Relaxed crystal structures

GaAsS3 (Cmc21), relaxed in rev-vdW-DF2:
{"group": "Cmc2_1", "cell": {"a": 3.547, "b": 18.33, "c": 6.191}, "sites": [["Ga", "4a", 0, 0.1588, 0], ["As", "4a", 0, 0.3482, -0.0065], ["S", "4a", 0, 0.0811, 0.3282], ["S", "4a", 0, 0.2565, 0.6406], ["S", "4a", 0, 0.4115, 0.332]]}

GaAsS3 (Cmc21), relaxed in rev-vdW-DF2:
{"group": "Cmc2_1", "cell": {"a": 3.708, "b": 19.451, "c": 6.031}, "sites": [["Ga", "4a", 0, 0.1186, 0], ["As", "4a", 0, 0.3385, 0.0614], ["S", "4a", 0, 0.0939, 0.365], ["S", "4a", 0, 0.2203, 0.8069], ["S", "4a", 0, 0.4341, 0.3292]]}

InAsTe3 (Cmc21), relaxed in rev-vdW-DF2:
{"group": "Cmc2_1", "cell": {"a": 4.215, "b": 20.322, "c": 7.057}, "sites": [["In", "4a", 0, 0.1555, 0], ["As", "4a", 0, 0.3483, 0.0014], ["Te", "4a", 0, 0.0761, 0.3533], ["Te", "4a", 0, 0.25, 0.6595], ["Te", "4a", 0, 0.4243, 0.3236]]}

GaAsSe3 (Cmc21), relaxed in rev-vdW-DF2:
{"group": "Cmc2_1", "cell": {"a": 3.749, "b": 19.016, "c": 6.456}, "sites": [["Ga", "4a", 0, 0.1591, 0], ["As", "4a", 0, 0.3484, -0.0028], ["Se", "4a", 0, 0.0787, 0.331], ["Se", "4a", 0, 0.2536, 0.6527], ["Se", "4a", 0, 0.4148, 0.3385]]}

InAsS3 (Cmc21), relaxed in rev-vdW-DF2:
{"group": "Cmc2_1", "cell": {"a": 3.713, "b": 18.588, "c": 6.359}, "sites": [["In", "4a", 0, 0.1609, 0], ["As", "4a", 0, 0.3531, 0.0002], ["S", "4a", 0, 0.0792, 0.3437], ["S", "4a", 0, 0.2508, 0.6512], ["S", "4a", 0, 0.416, 0.3207]]}

AlAsSe3 (Cmc21), relaxed in rev-vdW-DF2:
{"group": "Cmc2_1", "cell": {"a": 3.711, "b": 19.105, "c": 6.424}, "sites": [["Al", "4a", 0, 0.165, 0], ["As", "4a", 0, 0.3514, -0.0047], ["Se", "4a", 0, 0.0793, 0.3184], ["Se", "4a", 0, 0.2534, 0.6588], ["Se", "4a", 0, 0.41, 0.3482]]}

InAsS3 (Cm), relaxed in rev-vdW-DF2:
{"group": "Cm", "cell": {"a": 18.495, "b": 3.706, "c": 6.378, "beta": 96.1}, "sites": [["In", "2a", 0.909, 0, 0.9697], ["In", "2a", 0.5893, 0, 0.5259], ["As", "2a", 0.1035, 0, 0.0306], ["As", "2a", 0.3955, 0, 0.4658], ["S", "2a", 0.8272, 0, 0.2877], ["S", "2a", 0.6718, 0, 0.8934], ["S", "2a", -0.0001, 0, 0.6499], ["S", "2a", 0.4986, 0, 0.1488], ["S", "2a", 0.1668, 0, 0.3701], ["S", "2a", 0.3312, 0, 0.7652]]}
